Relaxed structures from a DFT study of an O vacancy near the interface of monoclinic HfO2(001) on amorphous SiO2

They can include metastable forms and reference structures, such as a clean host or a free molecule. Learned potentials proposed many of the starting structures, and made any amorphous part.

A periodic cell (Hf100O355Si78, charge -1, net moment 1 μB), relaxed in HSE06:
533
Lattice="11.5873 11.5557 0 -11.3424 11.5557 0 0 0 26.6217" pbc="T T T"
O 0.508 4.044 0.049
O -0.948 1.803 0.11
O -3.523 8.842 0.111
O 7.93 8.813 0.104
O -8.008 11.305 0.096
O 3.459 11.307 0.091
O -0.832 13.378 0.107
O 0.662 15.628 0.054
O 2.991 20.191 0.087
O 1.127 6.713 0.161
O 2.89 8.576 0.163
O 1.298 18.282 0.21
O -5.189 15.749 0.311
O 6.287 15.713 0.313
O -1.822 5.292 0.525
O 0.604 9.3 0.505
O -8.571 13.832 0.481
O 2.915 13.845 0.515
O -1.694 16.843 0.517
O 0.706 20.855 0.525
O -3.877 11.808 0.616
O 7.584 11.807 0.631
O -6.007 7.031 0.749
Hf -5.77 11.42 0.683
Hf 5.692 11.398 0.696
O 5.394 6.999 0.826
Hf 3.676 18.343 0.946
Hf -1.447 9.002 0.971
Hf -1.359 20.562 0.983
Hf 3.492 6.665 1.114
Hf 0.799 2.24 1.231
Hf 0.916 13.78 1.227
Hf -3.696 4.492 1.252
Hf -3.577 16.035 1.252
Hf -2.21 12.336 1.406
Hf 9.254 12.346 1.413
Hf -6.611 14.792 1.388
Hf 4.86 14.753 1.396
Hf 0.164 5.568 1.569
Hf -9.061 10.096 1.551
Hf 2.421 10.08 1.565
Hf 0.249 17.136 1.588
Hf -4.639 7.999 1.678
Hf 6.788 7.969 1.67
O -10.147 11.866 1.776
O 1.329 11.868 1.78
O -3.014 14.228 1.807
O 8.439 14.243 1.816
O 3.746 16.465 1.762
O -5.61 9.737 1.89
O 5.858 9.735 1.898
O -0.825 7.344 1.996
O -0.724 18.898 2.004
O -1.327 10.683 2.4
O 10.128 10.687 2.398
O -5.877 12.999 2.361
O 5.604 13.014 2.369
O -3.605 17.724 2.434
O -3.72 6.17 2.462
O 1.035 15.329 2.545
O 0.89 3.764 2.569
O -8.183 8.354 2.564
O 3.297 8.395 2.626
O -0.644 1.74 2.743
O -2.84 8.663 2.718
O 8.611 8.668 2.721
O -0.512 13.297 2.74
O 1.72 6.321 2.762
O -7.616 10.962 2.787
O 3.871 10.983 2.783
O -5.004 15.538 2.827
O 6.432 15.578 2.83
O 1.793 17.824 2.826
O -1.127 5.12 3.229
O -7.784 14.436 3.165
O 3.67 14.414 3.227
O -1.026 16.663 3.222
O 1.249 9.741 3.273
O -3.194 12.097 3.276
O 8.276 12.118 3.29
O 1.373 21.296 3.276
O -5.582 7.582 3.485
O 5.913 7.61 3.53
Hf 2.705 4.657 3.591
Hf -1.947 6.964 3.701
Hf -6.63 9.354 3.743
Hf -11.124 11.562 3.653
Hf 0.347 11.551 3.651
Hf -4.185 13.831 3.691
Hf 7.28 13.852 3.691
Hf 2.747 16.178 3.695
Hf -1.875 18.515 3.705
Hf 4.845 9.361 3.76
Hf -7.365 12.627 4.004
Hf 4.1 12.616 4.033
Hf -2.791 10.292 4.098
Hf 8.669 10.299 4.095
Hf -5.106 17.238 4.144
Hf 1.881 19.488 4.129
Hf -0.585 3.362 4.163
Hf -5.143 5.696 4.174
Hf 1.803 7.935 4.153
Hf -0.48 14.906 4.155
O 2.066 12.35 4.416
O -9.401 12.372 4.393
O -2.605 3.045 4.513
O -4.807 10.023 4.461
O 6.663 10.057 4.467
O -2.474 14.577 4.511
O 4.446 16.949 4.482
O -0.225 7.571 4.561
O -0.129 19.113 4.561
O 4.333 5.253 4.652
O -0.919 10.562 5.048
O 10.546 10.552 5.045
O -5.485 12.861 5.026
O 5.991 12.884 5.042
O 1.294 3.644 5.129
O -3.247 5.942 5.116
O 1.432 15.198 5.102
O -3.16 17.477 5.091
O -7.827 8.257 5.155
O 3.669 8.255 5.195
O -0.307 1.462 5.336
O -7.088 10.728 5.343
O -0.181 13.027 5.341
O 2.062 6.125 5.415
O -2.501 8.39 5.374
O 4.383 10.735 5.359
O -4.726 15.306 5.391
O 6.73 15.346 5.389
O 2.191 17.636 5.414
O -2.397 19.935 5.37
O 1.372 8.999 5.921
O -3.184 11.308 5.918
O 8.29 11.303 5.93
O -7.74 13.628 5.878
O 3.723 13.615 5.903
O -0.845 15.951 5.947
O 1.481 20.525 5.92
O -0.972 4.408 5.957
O -5.507 6.606 6.047
O 5.945 6.603 6.053
Hf 1.602 1.769 6.268
Hf -2.976 4.064 6.341
Hf -0.6 8.626 6.335
Hf -5.184 10.972 6.284
Hf 6.292 10.97 6.299
Hf 1.723 13.297 6.283
Hf -2.866 15.618 6.33
Hf -0.497 20.177 6.335
Hf 3.923 6.345 6.404
Hf 4.054 17.922 6.37
Hf -8.362 9.667 6.735
Hf -1.438 11.981 6.706
Hf 10.034 11.981 6.707
Hf -6.029 14.321 6.716
Hf 5.445 14.317 6.716
Hf 0.787 5.067 6.768
Hf -3.759 7.357 6.785
Hf 3.117 9.66 6.756
Hf 0.893 16.625 6.781
Hf -3.66 18.898 6.77
O -9.327 11.457 7.034
O -4.745 9.133 7.103
O 6.716 9.13 7.108
O 2.148 11.456 7.052
O -2.366 13.799 7.135
O 9.097 13.799 7.135
O 4.492 16.098 7.143
O 4.405 4.546 7.22
O -0.144 6.863 7.234
O -0.028 18.415 7.233
O -0.585 10.286 7.644
O -0.463 21.84 7.64
O 1.662 3.363 7.726
O -5.135 12.617 7.653
O 6.333 12.616 7.662
O 1.774 14.917 7.712
O -2.894 5.664 7.77
O -7.465 7.967 7.762
O 3.998 7.967 7.799
O -2.773 17.22 7.755
O 0.106 1.301 7.948
O -6.678 10.526 7.926
O 4.793 10.525 7.94
O 2.45 5.915 8.048
O -2.106 8.197 8.034
O 0.228 12.85 7.951
O -4.312 15.185 7.998
O 7.147 15.187 7.994
O 2.572 17.479 8.036
O -1.986 19.754 8.031
O 2.004 9.305 8.513
O -2.519 11.639 8.514
O 8.951 11.642 8.519
O -7.076 13.977 8.539
O 4.403 13.993 8.538
O 2.133 20.866 8.503
O -0.309 4.71 8.611
O -0.19 16.265 8.613
O -4.801 7.039 8.676
O 6.663 7.033 8.681
Hf -5.796 8.811 8.93
Hf 5.672 8.807 8.943
Hf -10.375 11.122 8.864
Hf 1.089 11.117 8.873
Hf -3.43 13.431 8.895
Hf 8.038 13.433 8.898
Hf 3.328 4.207 8.989
Hf 3.444 15.769 8.966
Hf -1.224 6.514 9.057
Hf -1.116 18.071 9.056
Hf 9.379 9.836 9.35
Hf -6.639 12.153 9.281
Hf 4.827 12.159 9.284
Hf 0.163 2.902 9.37
Hf -4.362 5.213 9.429
Hf -2.085 9.836 9.352
Hf 0.28 14.453 9.369
Hf -4.244 16.761 9.428
Hf 2.61 19.117 9.443
Hf 2.496 7.559 9.458
O -4.072 9.537 9.728
O 7.396 9.536 9.736
O -8.635 11.808 9.672
O 2.831 11.815 9.671
O -1.824 2.443 9.872
O 0.531 7.107 9.925
O -1.704 13.992 9.873
O -6.24 16.439 9.893
O 5.218 16.453 9.859
O 0.647 18.665 9.915
O -0.21 10.137 10.203
O -0.087 21.693 10.195
O 2.018 3.177 10.322
O -4.757 12.401 10.251
O 6.71 12.404 10.254
O 2.141 14.739 10.304
O -2.503 5.384 10.397
O -7.043 7.74 10.385
O 4.431 7.738 10.407
O -2.384 16.927 10.382
O 0.467 0.994 10.545
O -6.325 10.228 10.51
O 5.141 10.231 10.517
O 0.59 12.551 10.55
O -4.004 14.846 10.532
O 7.461 14.852 10.53
O 2.835 5.603 10.644
O 2.954 17.158 10.63
O -1.769 7.915 10.733
O -1.651 19.465 10.735
O 2.112 8.838 11.111
O -2.495 10.956 11.135
O 8.969 10.956 11.135
O -7.024 13.178 11.071
O 4.441 13.182 11.069
O 2.23 20.392 11.103
O -0.092 15.432 11.249
O -0.212 3.882 11.253
O -4.751 6.126 11.514
Hf -9.021 12.766 11.525
Hf 2.445 12.767 11.523
O -4.621 17.684 11.534
Hf -2.246 3.633 11.581
Hf 4.716 5.927 11.636
Hf -4.402 10.458 11.597
Hf 7.064 10.462 11.602
Hf -2.128 15.186 11.579
Hf 4.832 17.484 11.615
Hf 0.115 8.252 11.709
Hf 0.236 19.807 11.703
Hf -0.71 11.535 11.828
Hf 10.755 11.535 11.821
Hf -5.214 13.758 11.791
Hf 6.254 13.761 11.789
Hf -7.616 9.468 11.891
Hf 3.853 9.469 11.901
Hf 1.557 4.592 12.034
Hf 1.676 16.149 12.022
Hf -3.051 7.033 12.377
O -3.934 8.762 12.376
O 7.53 8.77 12.39
O -8.442 11.141 12.351
O 3.021 11.145 12.35
Hf -2.932 18.597 12.394
O -6.332 15.409 12.503
O 5.133 15.417 12.486
O 1.46 6.877 12.577
O 1.582 18.425 12.563
O -0.449 9.84 12.711
O -0.326 21.395 12.704
O -1.709 13.204 12.799
O 9.759 13.206 12.796
O 2.663 14.449 12.844
O 2.541 2.889 12.855
O -4.143 12.23 12.877
O 7.325 12.232 12.877
O -7.467 7.712 12.996
O 4.002 7.72 13.011
O -3.728 14.63 13.04
O 7.737 14.63 13.039
O -2.115 4.943 13.089
O -6.007 10.504 13.081
O 5.454 10.512 13.089
O -10.656 12.204 13.15
O -1.996 16.508 13.078
O -0.982 7.072 13.181
O 0.804 12.207 13.159
O -0.856 18.63 13.184
O 3.288 5.396 13.274
O 3.408 16.946 13.263
Si -7.345 14.656 13.549
Si 4.119 14.669 13.536
Si 2.715 6.886 13.591
O -6.57 13.148 13.61
O 4.901 13.163 13.599
Si -3.098 13.262 13.642
Si 8.37 13.264 13.639
O 0.594 16.334 13.647
Si 2.835 18.435 13.58
O 0.473 4.78 13.656
Si -0.879 5.582 13.937
Si -0.757 17.136 13.93
Si -6.312 11.599 14.232
Si 5.149 11.615 14.231
O 1.597 9.821 14.273
O 1.716 21.363 14.264
O -3.4 6.923 14.361
O -3.265 18.491 14.38
Si -10.647 11.267 14.456
Si 0.812 11.275 14.468
O 2.301 7.403 15.07
O -7.538 11.028 15.075
O -0.689 11.007 15.072
O 10.782 11.008 15.061
O 3.914 11.071 15.076
O -7.444 15.082 15.059
O 4.017 15.078 15.05
O 2.416 18.948 15.059
O -3.155 13.237 15.266
O 8.317 13.238 15.264
O -5.21 11.797 15.385
O 6.253 11.809 15.382
O -1.054 5.378 15.54
Si 1.614 8.796 15.539
O -0.94 16.919 15.529
Si 1.727 20.339 15.531
O -2.499 9.087 15.572
O 8.954 9.109 15.595
O -9.831 11.946 15.704
O 1.618 11.956 15.722
Si -3.249 7.645 15.772
Si -3.11 19.208 15.794
O 0.072 8.639 15.966
Si -1.114 9.757 16.021
O 0.183 20.189 15.959
Si -0.989 21.323 16.021
Si -4.459 12.934 16.232
Si 7.01 12.944 16.227
Si -8.572 11.106 16.293
Si 2.889 11.128 16.303
O -4.705 7.854 16.417
O -5.356 14.281 16.449
O 6.12 14.297 16.435
O 6.78 7.827 16.458
Si -6.747 15.127 16.498
Si 4.727 15.14 16.483
O -9.018 9.58 16.674
O 2.457 9.598 16.679
O 4.773 5.14 16.817
O 4.893 16.715 16.779
O -2.463 6.857 16.982
O -2.293 18.434 16.99
Si -1.224 5.832 17.077
Si -1.077 17.381 17.066
O -1.234 10.296 17.522
O 10.262 10.327 17.517
O -7.836 14.505 17.504
O 3.652 14.524 17.506
O 0.121 6.57 17.588
O 4.562 7.704 17.647
O -7.945 11.86 17.562
O 3.516 11.88 17.573
O 0.294 18.085 17.556
O -6.89 7.704 17.674
O -4.132 12.324 17.692
O 7.327 12.33 17.687
Si -5.378 8.309 17.794
Si 6.068 8.312 17.803
Si 4.179 6.151 17.938
O -5.135 9.892 17.889
O 6.306 9.899 17.868
Si 4.327 17.698 17.939
O 2.596 6.004 18.098
O 2.752 17.537 18.149
O -1.448 4.662 18.221
O -1.318 16.214 18.207
Si -8.286 13.228 18.364
Si 3.197 13.254 18.373
O 1.483 1.685 18.692
Si -4.426 11.083 18.721
Si 7.028 11.08 18.704
O 1.626 13.289 18.706
Si 1.187 6.372 18.775
Si 1.324 17.911 18.778
Si -1.395 10.586 19.086
Si 10.062 10.582 19.082
O -4.802 7.682 19.187
O 6.601 7.714 19.226
O 4.916 5.69 19.296
O 5.111 17.203 19.258
O -2.991 10.703 19.387
O 8.462 10.678 19.358
O -0.59 11.934 19.435
O 10.843 11.932 19.476
O 1.325 7.718 19.635
O 1.44 19.27 19.621
Si -0.752 4.374 19.69
O 0.654 5.178 19.723
O -7.388 13.271 19.684
O 4.104 13.293 19.69
Si -0.642 15.929 19.685
O 0.763 16.735 19.733
Si 0.38 1.46 19.86
O -5.513 11.396 19.869
O 5.952 11.395 19.862
Si 0.511 13.029 19.855
O -0.6 20.938 19.935
O -0.438 2.832 20.002
O -0.709 9.398 19.952
O -0.328 14.388 20.01
Si -5.316 6.424 20.059
Si 6.091 6.448 20.093
O -4.078 5.444 20.328
O -4.008 17.021 20.326
Si 0.738 8.92 20.513
O -9.649 10.118 20.453
O 1.832 10.124 20.459
Si 0.848 20.467 20.5
Si -6.531 12.344 20.68
Si 4.95 12.351 20.682
O -1.668 4.861 20.933
O -1.584 16.42 20.904
O -10.154 12.548 21.204
O 1.312 12.554 21.201
O -6 6.821 21.481
O 5.431 6.825 21.53
O -7.662 11.537 21.549
O 3.811 11.555 21.549
O -5.528 13.297 21.491
O 5.97 13.278 21.507
Si -3.044 16.579 21.544
Si -3.133 5.011 21.563
Si -9.266 11.227 21.587
Si 2.209 11.239 21.587
O -6.158 15.758 22.028
O 5.358 15.752 21.994
O 0.581 8.476 22.065
O -3.622 15.163 22.14
O 0.682 20.02 22.05
O 7.88 15.148 22.157
Si -5.118 14.564 22.38
Si 6.379 14.555 22.381
Si 5.014 5.704 22.625
Si 5.16 17.256 22.57
O -3.17 6.193 22.691
O -3.053 17.759 22.675
O -9.747 10.592 23.018
O 1.736 10.611 23.023
O 3.667 17.377 23.105
O 3.547 5.87 23.214
Si 0.781 9.328 23.425
Si 0.867 20.876 23.41
O -5.461 5.843 23.855
O -5.271 13.988 23.892
O 6.188 14.017 23.903
O -5.317 17.367 23.877
O -0.573 21.358 23.932
Si -4.066 6.608 23.996
O -0.658 9.799 23.962
Si -3.939 18.162 23.989
O -4.344 8.169 24.258
O 7.102 8.163 24.251
O -1.191 12.239 24.332
O 10.244 12.237 24.336
O -0.231 2.953 24.415
O 1.705 4.643 24.369
O -0.104 14.527 24.422
O 1.84 16.204 24.357
O -3.161 10.395 24.49
O 8.277 10.391 24.492
Si 3.212 5.129 24.63
O 1.395 8.421 24.609
O -7.789 12.926 24.585
O 3.665 12.976 24.595
Si 3.343 16.716 24.559
O 1.448 19.959 24.602
O -0.761 5.472 24.755
Si -1.637 10.749 24.805
Si 9.803 10.745 24.8
O -0.612 17.049 24.758
Si -6.524 13.938 24.894
Si 4.939 13.977 24.907
O -7.197 15.386 24.879
O 4.277 15.437 24.918
Si 0.323 4.328 25.065
Si 0.463 15.898 25.069
Si -0.363 1.579 25.208
Si -0.236 13.153 25.212
O -3.315 6.015 25.303
Si -4.18 9.417 25.299
Si 7.269 9.402 25.299
O -3.171 17.585 25.291
O -10.208 12.576 25.635
O -5.506 10.21 25.71
O 5.948 10.198 25.722
O 1.266 12.622 25.673
O 3.567 17.757 25.711
Si -1.774 6.201 25.777
Si -1.639 17.763 25.775
O 3.444 6.052 25.871
O -1.34 7.715 25.995
Si -8.582 12.618 25.969
Si 2.899 12.638 25.988
O -1.186 19.27 26.008
Si 1.412 8.196 26.208
Si 1.489 19.764 26.201
O 9.969 10.736 26.413
O -1.479 10.753 26.42
O -6.115 13.383 26.373
O 5.342 13.384 26.377
